Relaxed structures from a DFT study of these cases:
- atomic Cl on the Al/Ni-terminated NiAl(110) surface; 1.4 Cl atoms/nm²
- subsurface interstitial Cl under the Al/Ni-terminated NiAl(110) surface; 1.4 Cl atoms/nm²
- inward diffusion of Cl at the Al/Ni-terminated NiAl(110) surface; 1.4 Cl atoms/nm²
- outward diffusion of Cl at the Al/Ni-terminated NiAl(110) surface; 1.4 Cl atoms/nm²
- the transition state for diffusion of Cl into the Al/Ni-terminated NiAl(110) surface; 1.4 Cl atoms/nm²

They can include metastable forms, forms that only their symmetry keeps from distorting, and reference structures, such as a clean host or a free molecule. Many lattices were held, and may come from another functional. Learned potentials proposed many of the starting structures, and made any amorphous part.

A slab (36 Al, 1 Cl and 36 Ni atoms), relaxed in rev-vdW-DF2 with the first 24 atoms held:
73
Lattice="8.6358 0 0 -2.8786 8.1419 0 0 0 23.7" pbc="T T F"
Ni 0 0 5.5
Al 6.237 0.678 5.5
Ni 3.838 1.357 5.5
Al 1.439 2.035 5.5
Ni -0.96 2.714 5.5
Al 5.277 3.392 5.5
Ni 2.879 4.071 5.5
Al 0.48 4.75 5.5
Ni -1.919 5.428 5.5
Al 4.318 6.106 5.5
Ni 1.919 6.785 5.5
Al -0.48 7.463 5.5
Al 4.318 0 7.535
Ni 1.919 0.678 7.535
Al -0.48 1.357 7.535
Ni 5.757 2.035 7.535
Al 3.358 2.714 7.535
Ni 0.959 3.392 7.535
Al -1.439 4.071 7.535
Ni 4.798 4.75 7.535
Al 2.399 5.428 7.535
Ni 0 6.106 7.535
Al -2.399 6.785 7.535
Ni 3.838 7.463 7.535
Ni -0.003 0.007 9.559
Al 6.237 0.685 9.57
Ni 3.837 1.357 9.567
Al 1.445 2.036 9.567
Ni -0.951 2.717 9.561
Al 5.283 3.387 9.57
Ni 2.893 4.067 9.56
Al 0.487 4.754 9.562
Ni -1.916 5.421 9.561
Al 4.321 6.108 9.569
Ni 1.922 6.795 9.569
Al -0.478 7.464 9.567
Al 4.318 0.011 11.616
Ni 1.919 0.683 11.601
Al -0.481 1.369 11.602
Ni 5.758 2.038 11.621
Al 3.366 2.706 11.614
Ni 0.978 3.402 11.587
Al -1.431 4.064 11.604
Ni 4.809 4.734 11.601
Al 2.408 5.431 11.585
Ni 0.011 6.102 11.597
Al -2.395 6.783 11.578
Ni 3.836 7.48 11.605
Al 1.426 2.044 13.621
Ni 2.875 4.091 13.611
Al 0.476 4.745 13.627
Ni -1.918 5.436 13.601
Al 4.326 6.107 13.595
Ni 1.93 6.766 13.618
Al -0.478 7.455 13.616
Ni 5.756 8.131 13.587
Al 6.231 0.681 13.656
Ni 3.835 1.357 13.708
Ni 7.654 2.71 13.66
Al 5.273 3.388 13.656
Ni 1.92 0.67 15.512
Ni 4.783 4.798 15.531
Ni 3.861 7.415 15.529
Ni 5.818 2.059 15.616
Ni 0.949 3.398 15.565
Ni 0.007 6.108 15.558
Al -0.443 1.333 15.737
Al -1.43 4.113 15.749
Al 3.319 2.748 15.76
Al 2.394 5.424 15.793
Al -2.382 6.791 15.766
Al 1.438 8.097 15.766
Cl 4.585 1.601 17.615

A slab (36 Al, 1 Cl and 36 Ni atoms), relaxed in rev-vdW-DF2 with the first 24 atoms held:
73
Lattice="8.6358 0 0 -2.8786 8.1419 0 0 0 23.7" pbc="T T F"
Ni 0 0 5.5
Al 6.237 0.678 5.5
Ni 3.838 1.357 5.5
Al 1.439 2.035 5.5
Ni -0.96 2.714 5.5
Al 5.277 3.392 5.5
Ni 2.879 4.071 5.5
Al 0.48 4.75 5.5
Ni -1.919 5.428 5.5
Al 4.318 6.106 5.5
Ni 1.919 6.785 5.5
Al -0.48 7.463 5.5
Al 4.318 0 7.535
Ni 1.919 0.678 7.535
Al -0.48 1.357 7.535
Ni 5.757 2.035 7.535
Al 3.358 2.714 7.535
Ni 0.959 3.392 7.535
Al -1.439 4.071 7.535
Ni 4.798 4.75 7.535
Al 2.399 5.428 7.535
Ni 0 6.106 7.535
Al -2.399 6.785 7.535
Ni 3.838 7.463 7.535
Ni 8.63 0.001 9.561
Al 6.237 0.681 9.573
Ni 3.836 1.359 9.568
Al 1.441 2.037 9.563
Ni -0.959 2.714 9.561
Al 5.281 3.392 9.574
Ni 2.888 4.072 9.561
Al 0.487 4.748 9.563
Ni -1.911 5.427 9.564
Al 4.322 6.106 9.573
Ni 1.928 6.788 9.56
Al -0.478 7.467 9.56
Al 4.322 0.013 11.6
Ni 1.921 0.685 11.591
Al 8.153 1.359 11.598
Ni 5.763 2.041 11.62
Al 3.365 2.717 11.611
Ni 0.971 3.392 11.59
Al -1.434 4.073 11.603
Ni 4.805 4.748 11.614
Al 2.41 5.421 11.6
Ni 0.014 6.11 11.573
Al -2.395 6.783 11.593
Ni 3.842 7.465 11.617
Al 1.418 2.025 13.618
Ni 7.663 2.714 13.639
Al 5.271 3.391 13.648
Al 0.48 4.759 13.604
Ni 6.697 5.428 13.629
Ni 1.916 6.787 13.593
Al -0.481 7.456 13.603
Ni -2.875 8.131 13.612
Al 6.24 0.679 13.658
Ni 3.84 1.371 13.668
Ni 2.886 4.055 13.67
Al 4.312 6.104 13.656
Ni 1.915 0.641 15.539
Ni 0.948 3.402 15.536
Ni -0.014 6.122 15.545
Ni 5.803 2.033 15.602
Ni 4.816 4.778 15.598
Ni 3.829 7.459 15.582
Al -1.376 4.103 15.693
Al 2.363 5.451 15.727
Al 1.435 8.107 15.729
Al -0.458 1.343 15.762
Al 3.24 2.665 15.761
Al 6.23 6.796 15.77
Cl 4.686 3.173 17.505

A slab (36 Al, 1 Cl and 36 Ni atoms), relaxed in rev-vdW-DF2 with the first 24 atoms held:
73
Lattice="8.6358 0 0 -2.8786 8.1419 0 0 0 23.7" pbc="T T F"
Ni 0 0 5.5
Al 6.237 0.678 5.5
Ni 3.838 1.357 5.5
Al 1.439 2.035 5.5
Ni -0.96 2.714 5.5
Al 5.277 3.392 5.5
Ni 2.879 4.071 5.5
Al 0.48 4.75 5.5
Ni -1.919 5.428 5.5
Al 4.318 6.106 5.5
Ni 1.919 6.785 5.5
Al -0.48 7.463 5.5
Al 4.318 0 7.535
Ni 1.919 0.678 7.535
Al -0.48 1.357 7.535
Ni 5.757 2.035 7.535
Al 3.358 2.714 7.535
Ni 0.959 3.392 7.535
Al -1.439 4.071 7.535
Ni 4.798 4.75 7.535
Al 2.399 5.428 7.535
Ni 0 6.106 7.535
Al -2.399 6.785 7.535
Ni 3.838 7.463 7.535
Ni 0.002 0.006 9.533
Ni 7.683 2.679 9.502
Al 6.24 0.669 9.589
Ni 3.846 1.356 9.588
Al 1.445 2.031 9.593
Al 5.267 3.389 9.555
Ni 2.87 4.067 9.58
Al 0.487 4.749 9.559
Ni -1.925 5.454 9.584
Al 4.31 6.115 9.568
Ni 1.919 6.79 9.578
Al -0.477 7.481 9.563
Al -1.424 4.038 11.466
Al 4.342 0.018 11.615
Al -0.473 1.353 11.574
Ni 5.763 2.072 11.618
Al 3.327 2.695 11.616
Ni 0.936 3.427 11.641
Ni 4.732 4.735 11.559
Al 2.404 5.439 11.618
Ni 0.049 6.153 11.554
Al 6.224 6.796 11.596
Ni 1.921 0.632 11.666
Ni 3.864 7.437 11.674
Ni -0.937 2.652 13.548
Ni 8.603 0.075 13.594
Al 6.219 0.685 13.71
Ni 3.794 1.297 13.651
Al 1.446 2.056 13.71
Al 5.171 3.265 13.666
Ni 2.957 4.087 13.658
Al 0.653 4.76 13.678
Ni 1.86 6.831 13.651
Al -0.525 7.474 13.748
Cl -1.748 4.962 13.841
Al 4.285 6.152 13.764
Ni 6.301 6.477 15.313
Ni 1.834 0.624 15.717
Al -0.523 1.504 15.698
Ni 5.736 2.105 15.66
Ni 0.925 3.476 15.655
Ni 4.688 4.594 15.728
Ni 0.138 6.129 15.746
Ni 3.925 7.524 15.741
Al 4.359 0.037 15.812
Al 3.275 2.64 15.825
Al 2.435 5.462 15.832
Al -1.468 4.152 16.267
Al -2.662 7.596 17.225

A slab (36 Al, 1 Cl and 36 Ni atoms), relaxed in rev-vdW-DF2 with the first 24 atoms held:
73
Lattice="8.6358 0 0 -2.8786 8.1419 0 0 0 23.7" pbc="T T F"
Ni 0 0 5.5
Al 6.237 0.678 5.5
Ni 3.838 1.357 5.5
Al 1.439 2.035 5.5
Ni -0.96 2.714 5.5
Al 5.277 3.392 5.5
Ni 2.879 4.071 5.5
Al 0.48 4.75 5.5
Ni -1.919 5.428 5.5
Al 4.318 6.106 5.5
Ni 1.919 6.785 5.5
Al -0.48 7.463 5.5
Al 4.318 0 7.535
Ni 1.919 0.678 7.535
Al -0.48 1.357 7.535
Ni 5.757 2.035 7.535
Al 3.358 2.714 7.535
Ni 0.959 3.392 7.535
Al -1.439 4.071 7.535
Ni 4.798 4.75 7.535
Al 2.399 5.428 7.535
Ni 0 6.106 7.535
Al -2.399 6.785 7.535
Ni 3.838 7.463 7.535
Ni 0.11 0.027 9.227
Al 6.174 0.723 9.573
Ni 3.807 1.411 9.595
Al 1.445 2.045 9.646
Al 5.307 3.408 9.616
Ni 2.896 4.035 9.569
Al 0.503 4.752 9.569
Al 4.308 6.053 9.569
Ni 1.961 6.805 9.62
Al -0.434 7.473 9.634
Ni -0.958 2.731 9.658
Ni -1.903 5.433 9.662
Cl 5.342 7.987 11.209
Ni 1.091 3.479 11.632
Ni 0.229 6.07 11.607
Al 4.189 0.123 11.706
Ni 5.799 2.08 11.676
Al 3.437 2.771 11.719
Al -1.363 4.095 11.717
Ni 4.927 4.746 11.696
Al 2.524 5.365 11.687
Ni 3.41 7.461 11.822
Ni 1.97 0.856 11.932
Al -1.978 6.51 12.045
Al -0.428 1.808 12.108
Ni 3.904 1.435 13.828
Al 5.317 3.437 13.794
Ni 2.963 4.133 13.795
Al 0.556 4.808 13.775
Al 4.395 6.174 13.81
Ni 1.966 6.831 13.767
Al 6.298 0.75 13.856
Al 1.523 2.145 13.936
Al -0.374 7.53 13.898
Ni 0.143 0.082 14.03
Ni -1.855 5.389 14.028
Ni -0.957 2.878 14.068
Ni 5.793 2.121 15.791
Ni 1.01 3.521 15.808
Ni 4.858 4.794 15.775
Ni 0.105 6.132 15.769
Ni 3.941 7.524 15.77
Ni 2.026 0.743 15.858
Al 4.414 0.045 15.972
Al 3.416 2.797 16.003
Al 2.489 5.507 15.958
Al -0.41 1.436 16.056
Al -2.307 6.833 16.054
Al -1.384 4.148 16.179

A slab (36 Al, 1 Cl and 36 Ni atoms), relaxed in rev-vdW-DF2 with the first 24 atoms held:
73
Lattice="8.6358 0 0 -2.8786 8.1419 0 0 0 23.7" pbc="T T F"
Ni 0 0 5.5
Al 6.237 0.678 5.5
Ni 3.838 1.357 5.5
Al 1.439 2.035 5.5
Ni -0.96 2.714 5.5
Al 5.277 3.392 5.5
Ni 2.879 4.071 5.5
Al 0.48 4.75 5.5
Ni -1.919 5.428 5.5
Al 4.318 6.106 5.5
Ni 1.919 6.785 5.5
Al -0.48 7.463 5.5
Al 4.318 0 7.535
Ni 1.919 0.678 7.535
Al -0.48 1.357 7.535
Ni 5.757 2.035 7.535
Al 3.358 2.714 7.535
Ni 0.959 3.392 7.535
Al -1.439 4.071 7.535
Ni 4.798 4.75 7.535
Al 2.399 5.428 7.535
Ni 0 6.106 7.535
Al -2.399 6.785 7.535
Ni 3.838 7.463 7.535
Ni 3.832 1.392 9.503
Ni 2.877 4.065 9.533
Ni 0.008 0.003 9.581
Al 6.248 0.682 9.556
Al 1.433 2.04 9.593
Ni 7.669 2.715 9.588
Al 5.274 3.402 9.588
Al 0.477 4.732 9.562
Ni 6.717 5.423 9.578
Al 4.326 6.098 9.568
Ni 1.924 6.759 9.584
Al -0.487 7.464 9.559
Al 4.303 0.034 11.467
Ni 1.942 0.644 11.642
Al -0.448 1.376 11.616
Ni 5.751 1.998 11.62
Al 3.351 2.719 11.575
Al 7.172 4.053 11.616
Al 2.411 5.417 11.598
Ni -0.049 6.06 11.553
Al 6.232 6.774 11.618
Ni 3.902 7.478 11.561
Ni 0.957 3.439 11.667
Ni 4.772 4.776 11.673
Ni 3.817 1.419 13.549
Ni 2.909 3.995 13.595
Al 6.341 0.804 13.665
Al 1.431 2.013 13.711
Ni -0.918 2.772 13.651
Al 5.294 3.388 13.709
Al 0.523 4.737 13.747
Ni -1.862 5.383 13.65
Al -0.656 7.454 13.681
Ni 5.678 8.126 13.658
Al 4.348 6.061 13.763
Cl 1.736 7.252 13.845
Ni 2.336 5.739 15.31
Ni 1.952 0.594 15.66
Ni 5.778 1.966 15.657
Al 3.4 2.564 15.701
Ni 1.038 3.444 15.714
Ni 4.703 4.689 15.742
Ni -0.138 6.081 15.75
Ni 3.948 7.619 15.726
Al -0.399 1.43 15.826
Al 7.152 4.035 15.811
Al 6.2 6.748 15.831
Al 1.47 8.064 16.27
Al 2.643 4.609 17.221

A slab (36 Al, 1 Cl and 36 Ni atoms), relaxed in rev-vdW-DF2 with the first 24 atoms held:
73
Lattice="8.6358 0 0 -2.8786 8.1419 0 0 0 23.7" pbc="T T F"
Ni 0 0 5.5
Al 6.237 0.678 5.5
Ni 3.838 1.357 5.5
Al 1.439 2.035 5.5
Ni -0.96 2.714 5.5
Al 5.277 3.392 5.5
Ni 2.879 4.071 5.5
Al 0.48 4.75 5.5
Ni -1.919 5.428 5.5
Al 4.318 6.106 5.5
Ni 1.919 6.785 5.5
Al -0.48 7.463 5.5
Al 4.318 0 7.535
Ni 1.919 0.678 7.535
Al -0.48 1.357 7.535
Ni 5.757 2.035 7.535
Al 3.358 2.714 7.535
Ni 0.959 3.392 7.535
Al -1.439 4.071 7.535
Ni 4.798 4.75 7.535
Al 2.399 5.428 7.535
Ni 0 6.106 7.535
Al -2.399 6.785 7.535
Ni 3.838 7.463 7.535
Al 0.517 4.633 9.499
Al -0.518 7.581 9.498
Ni 8.604 0.025 9.564
Al 6.22 0.666 9.585
Ni 3.851 1.408 9.578
Al 1.438 2.035 9.642
Ni 7.663 2.664 9.58
Al 5.294 3.405 9.584
Ni 2.909 4.043 9.564
Ni 6.712 5.436 9.572
Al 4.317 6.105 9.589
Ni 1.922 6.776 9.571
Ni -0.002 6.107 11.118
Al 4.308 0.02 11.631
Al 8.154 1.346 11.646
Ni 5.757 2.036 11.626
Al 3.359 2.722 11.648
Al -1.43 4.05 11.635
Ni 4.842 4.757 11.65
Al 2.42 5.4 11.631
Al 6.213 6.808 11.633
Ni 3.792 7.451 11.65
Ni 1.912 0.703 11.755
Ni 0.964 3.364 11.753
Cl 0.005 6.107 13.182
Ni 8.602 0.009 13.658
Al 6.223 0.68 13.711
Ni 3.846 1.382 13.657
Ni 7.667 2.685 13.658
Al 5.291 3.39 13.713
Ni 2.908 4.06 13.662
Al 4.32 6.103 13.72
Al 1.439 2.035 13.847
Ni 6.619 5.404 13.929
Ni 2.022 6.808 13.922
Al 0.619 4.362 14.349
Al -0.626 7.849 14.347
Ni 5.756 2.032 15.65
Ni 4.792 4.75 15.686
Ni 3.84 7.457 15.683
Al 8.1 1.331 15.907
Al 3.413 2.731 15.908
Al 4.366 0.048 16.036
Al 7.143 4.013 16.043
Al 2.469 5.418 16.051
Ni -0.006 6.104 16.068
Al 6.16 6.79 16.056
Ni 1.871 0.823 16.259
Ni 1.009 3.234 16.252

A slab (36 Al, 1 Cl and 36 Ni atoms), relaxed in rev-vdW-DF2 with the first 24 atoms held:
73
Lattice="8.6358 0 0 -2.8786 8.1419 0 0 0 23.7" pbc="T T F"
Ni 0 0 5.5
Al 6.237 0.678 5.5
Ni 3.838 1.357 5.5
Al 1.439 2.035 5.5
Ni -0.96 2.714 5.5
Al 5.277 3.392 5.5
Ni 2.879 4.071 5.5
Al 0.48 4.75 5.5
Ni -1.919 5.428 5.5
Al 4.318 6.106 5.5
Ni 1.919 6.785 5.5
Al -0.48 7.463 5.5
Al 4.318 0 7.535
Ni 1.919 0.678 7.535
Al -0.48 1.357 7.535
Ni 5.757 2.035 7.535
Al 3.358 2.714 7.535
Ni 0.959 3.392 7.535
Al -1.439 4.071 7.535
Ni 4.798 4.75 7.535
Al 2.399 5.428 7.535
Ni 0 6.106 7.535
Al -2.399 6.785 7.535
Ni 3.838 7.463 7.535
Ni -1.924 5.463 9.502
Ni 5.757 8.137 9.533
Al 6.237 0.662 9.562
Ni 3.842 1.353 9.578
Al 1.45 2.028 9.568
Ni 7.684 2.689 9.585
Al 5.273 3.394 9.559
Ni 2.889 4.074 9.58
Al 0.493 4.754 9.555
Al 4.314 6.112 9.593
Ni 1.914 6.787 9.587
Al -0.481 7.474 9.589
Al -1.45 4.107 11.466
Al -0.462 1.348 11.597
Ni 5.713 1.991 11.552
Al 3.359 2.704 11.618
Ni 1.032 3.411 11.559
Ni 4.827 4.714 11.642
Al 2.436 5.449 11.613
Ni -0.001 6.072 11.618
Al 6.233 6.791 11.576
Al 1.42 8.126 11.616
Ni 1.897 0.706 11.674
Ni 3.841 7.512 11.669
Ni -1.932 5.492 13.55
Ni 1.97 6.842 13.647
Ni -2.84 8.07 13.597
Ni 3.901 1.313 13.652
Al 5.105 3.384 13.681
Ni 2.805 4.062 13.658
Al 0.59 4.877 13.662
Al 4.318 6.089 13.711
Al -0.454 7.461 13.705
Al 6.286 0.668 13.75
Al 1.476 1.995 13.762
Cl 7.496 3.185 13.841
Ni -0.537 1.679 15.309
Ni 1.841 0.617 15.739
Ni 1.075 3.559 15.724
Ni 4.84 4.667 15.658
Ni 0.031 6.042 15.654
Al -2.346 6.637 15.702
Ni 3.932 7.525 15.719
Ni 5.628 2.015 15.753
Al 3.329 2.685 15.825
Al 2.49 5.507 15.827
Al 1.406 8.106 15.81
Al -1.399 4.003 16.266
Al 8.435 0.546 17.212

A slab (36 Al, 1 Cl and 36 Ni atoms), relaxed in rev-vdW-DF2 with the first 24 atoms held:
73
Lattice="8.6358 0 0 -2.8786 8.1419 0 0 0 23.7" pbc="T T F"
Ni 0 0 5.5
Al 6.237 0.678 5.5
Ni 3.838 1.357 5.5
Al 1.439 2.035 5.5
Ni -0.96 2.714 5.5
Al 5.277 3.392 5.5
Ni 2.879 4.071 5.5
Al 0.48 4.75 5.5
Ni -1.919 5.428 5.5
Al 4.318 6.106 5.5
Ni 1.919 6.785 5.5
Al -0.48 7.463 5.5
Al 4.318 0 7.535
Ni 1.919 0.678 7.535
Al -0.48 1.357 7.535
Ni 5.757 2.035 7.535
Al 3.358 2.714 7.535
Ni 0.959 3.392 7.535
Al -1.439 4.071 7.535
Ni 4.798 4.75 7.535
Al 2.399 5.428 7.535
Ni 0 6.106 7.535
Al -2.399 6.785 7.535
Ni 3.838 7.463 7.535
Ni 7.69 2.625 9.502
Al 0.509 4.749 9.528
Ni 1.902 6.783 9.549
Ni 0.023 0.014 9.595
Al 6.239 0.653 9.572
Ni 3.834 1.366 9.567
Al 1.453 2.052 9.606
Al 5.275 3.389 9.574
Ni 2.877 4.066 9.579
Ni 6.686 5.511 9.59
Al 4.307 6.139 9.565
Al -0.48 7.484 9.572
Al -1.318 4.036 11.317
Ni 4.721 4.821 11.512
Ni 1.952 0.694 11.621
Al -0.44 1.353 11.626
Ni 5.769 1.945 11.567
Al 2.395 5.482 11.598
Ni 0.017 6.098 11.56
Al 1.458 8.115 11.574
Al 3.383 2.745 11.676
Ni 0.978 3.461 11.686
Al -2.385 6.816 11.727
Ni 3.873 7.471 11.67
Cl 6.38 4.128 13.36
Ni 3.839 1.161 13.555
Ni 2.697 4.3 13.64
Ni -0.038 0.11 13.749
Ni -0.762 2.541 13.687
Ni 1.869 6.841 13.675
Al -0.507 7.492 13.684
Al 6.2 0.741 13.81
Al 1.568 2.089 13.752
Al 0.386 4.87 13.754
Al 4.198 6.193 13.8
Al 4.596 3.182 14.256
Ni 6.501 5.998 14.36
Ni 1.853 0.689 15.717
Ni 0.848 3.458 15.657
Ni -0.085 6.204 15.783
Ni 3.76 7.51 15.792
Al 4.235 0.053 15.874
Al 8.082 1.435 15.906
Ni 4.649 4.878 15.944
Al 2.274 5.482 15.907
Ni 5.662 2.042 15.972
Al 7.132 4.149 16.115
Al 3.107 2.741 16.374
Al 6.105 6.996 16.411

A slab (36 Al, 1 Cl and 36 Ni atoms), relaxed in rev-vdW-DF2 with the first 24 atoms held:
73
Lattice="8.6358 0 0 -2.8786 8.1419 0 0 0 23.7" pbc="T T F"
Ni 0 0 5.5
Al 6.237 0.678 5.5
Ni 3.838 1.357 5.5
Al 1.439 2.035 5.5
Ni -0.96 2.714 5.5
Al 5.277 3.392 5.5
Ni 2.879 4.071 5.5
Al 0.48 4.75 5.5
Ni -1.919 5.428 5.5
Al 4.318 6.106 5.5
Ni 1.919 6.785 5.5
Al -0.48 7.463 5.5
Al 4.318 0 7.535
Ni 1.919 0.678 7.535
Al -0.48 1.357 7.535
Ni 5.757 2.035 7.535
Al 3.358 2.714 7.535
Ni 0.959 3.392 7.535
Al -1.439 4.071 7.535
Ni 4.798 4.75 7.535
Al 2.399 5.428 7.535
Ni 0 6.106 7.535
Al -2.399 6.785 7.535
Ni 3.838 7.463 7.535
Al 6.275 0.561 9.499
Al 5.239 3.509 9.499
Ni 3.834 1.365 9.572
Al 1.439 2.036 9.589
Ni -0.956 2.705 9.571
Ni 2.848 4.099 9.563
Al 0.463 4.737 9.584
Ni -1.906 5.479 9.579
Al 4.318 6.107 9.642
Ni 1.906 6.734 9.579
Al -0.463 7.475 9.585
Ni -2.847 8.116 9.564
Ni 5.759 2.036 11.118
Ni 1.963 0.689 11.649
Al -0.46 1.332 11.634
Al 3.334 2.741 11.63
Ni 0.914 3.384 11.649
Al 7.187 4.092 11.632
Al 2.398 5.419 11.647
Ni 0 6.106 11.626
Al -2.398 6.794 11.647
Al 1.449 8.122 11.633
Ni 4.791 4.778 11.753
Ni 3.843 7.437 11.757
Cl 5.746 2.047 13.181
Al 1.435 2.036 13.717
Ni 2.847 4.08 13.66
Al 0.464 4.75 13.713
Ni -1.911 5.454 13.658
Ni 1.909 6.755 13.658
Al -0.466 7.462 13.712
Ni -2.847 8.13 13.661
Ni 3.736 1.337 13.93
Ni -0.867 2.739 13.932
Al 4.318 6.103 13.851
Al 6.377 0.294 14.332
Al 5.136 3.78 14.369
Ni -0.002 6.108 15.649
Ni 1.914 0.684 15.682
Ni 0.962 3.388 15.684
Al 2.341 5.409 15.907
Al -2.345 6.808 15.909
Al -1.388 4.127 16.046
Al 1.389 8.091 16.038
Al -0.41 1.347 16.051
Ni 5.761 2.026 16.069
Al 3.283 2.724 16.059
Ni 3.88 7.325 16.247
Ni 4.744 4.91 16.268

A slab (36 Al, 1 Cl and 36 Ni atoms), relaxed in rev-vdW-DF2 with the first 24 atoms held:
73
Lattice="8.6358 0 0 -2.8786 8.1419 0 0 0 23.7" pbc="T T F"
Ni 0 0 5.5
Al 6.237 0.678 5.5
Ni 3.838 1.357 5.5
Al 1.439 2.035 5.5
Ni -0.96 2.714 5.5
Al 5.277 3.392 5.5
Ni 2.879 4.071 5.5
Al 0.48 4.75 5.5
Ni -1.919 5.428 5.5
Al 4.318 6.106 5.5
Ni 1.919 6.785 5.5
Al -0.48 7.463 5.5
Al 4.318 0 7.535
Ni 1.919 0.678 7.535
Al -0.48 1.357 7.535
Ni 5.757 2.035 7.535
Al 3.358 2.714 7.535
Ni 0.959 3.392 7.535
Al -1.439 4.071 7.535
Ni 4.798 4.75 7.535
Al 2.399 5.428 7.535
Ni 0 6.106 7.535
Al -2.399 6.785 7.535
Ni 3.838 7.463 7.535
Ni 0.005 0.004 9.563
Al 6.236 0.686 9.556
Ni 3.836 1.356 9.567
Al 1.443 2.039 9.566
Ni -0.954 2.718 9.57
Al 5.279 3.396 9.564
Ni 2.875 4.069 9.563
Al 0.48 4.745 9.57
Ni -1.912 5.424 9.566
Al 4.32 6.109 9.555
Ni 1.917 6.784 9.566
Al -0.477 7.459 9.565
Al 4.322 0.004 11.615
Ni 1.91 0.676 11.578
Al -0.473 1.362 11.615
Ni 5.772 2.027 11.554
Al 3.408 2.71 11.634
Ni 0.987 3.391 11.598
Al 7.173 4.05 11.643
Ni 4.783 4.791 11.551
Al 2.404 5.435 11.606
Ni 0.008 6.088 11.595
Al -2.398 6.782 11.605
Ni 3.845 7.484 11.567
Al 6.211 0.789 13.589
Al 1.466 1.997 13.62
Ni 2.831 4.087 13.618
Al 0.487 4.752 13.645
Ni -1.891 5.476 13.643
Al 4.28 6.196 13.612
Al -0.468 7.445 13.596
Ni 3.817 1.298 13.67
Ni -0.871 2.699 13.666
Ni 1.937 6.774 13.666
Ni 5.755 8.104 13.667
Cl 5.086 3.913 14.405
Ni 1.093 3.348 15.539
Ni 3.783 7.628 15.508
Ni 1.873 0.544 15.557
Ni -0.051 6.145 15.576
Ni 5.774 1.993 15.724
Al -0.429 1.352 15.789
Al 2.384 5.425 15.81
Al 1.422 8.091 15.808
Al -1.12 4.021 15.93
Al 6.172 6.728 15.858
Al 3.215 2.44 15.988
Al 5.117 3.984 17.099
Ni 4.248 6.088 17.203
